Relaxed crystal structures

RbYTe2 (P63/mmc), relaxed in r2SCAN+rVV10:
{"group": "P6_3/mmc", "cell": {"a": 4.48, "c": 16.929}, "sites": [["Rb", "2c", "1/3", "2/3", 0.25], ["Y", "2a", 0, 0, 0], ["Te", "4f", "1/3", "2/3", 0.6009]]}

CuAlTe2 (I-42d), relaxed in r2SCAN+rVV10:
{"group": "I-42d", "cell": {"a": 6.014, "c": 11.955}, "sites": [["Cu", "4a", 0, 0, 0], ["Al", "4b", 0, 0, 0.5], ["Te", "8d", 0.2408, 0.25, 0.125]]}

LiGaTe2 (I-42d), relaxed in r2SCAN+rVV10:
{"group": "I-42d", "cell": {"a": 6.335, "c": 11.754}, "sites": [["Li", "4a", 0, 0, 0], ["Ga", "4b", 0, 0, 0.5], ["Te", "8d", 0.2654, 0.25, 0.125]]}

CsLaCdTe3 (Cmcm), relaxed in r2SCAN+rVV10:
{"group": "Cmcm", "cell": {"a": 4.661, "b": 16.607, "c": 12.196}, "sites": [["Cs", "4c", 0, 0.2535, 0.25], ["La", "4a", 0, 0, 0], ["Cd", "4c", 0, 0.5397, 0.25], ["Te", "4c", 0, 0.9351, 0.25], ["Te", "8f", 0, 0.3706, 0.5549]]}

Rb2Te3 (Pnma), relaxed in r2SCAN+rVV10:
{"group": "Pnma", "cell": {"a": 16.203, "b": 10.618, "c": 4.646}, "sites": [["Rb", "8d", 0.1234, 0.0314, 0.2188], ["Te", "4c", 0.0139, 0.25, 0.7024], ["Te", "4c", 0.2413, 0.25, 0.7822], ["Te", "4c", 0.376, 0.25, 0.1744]]}
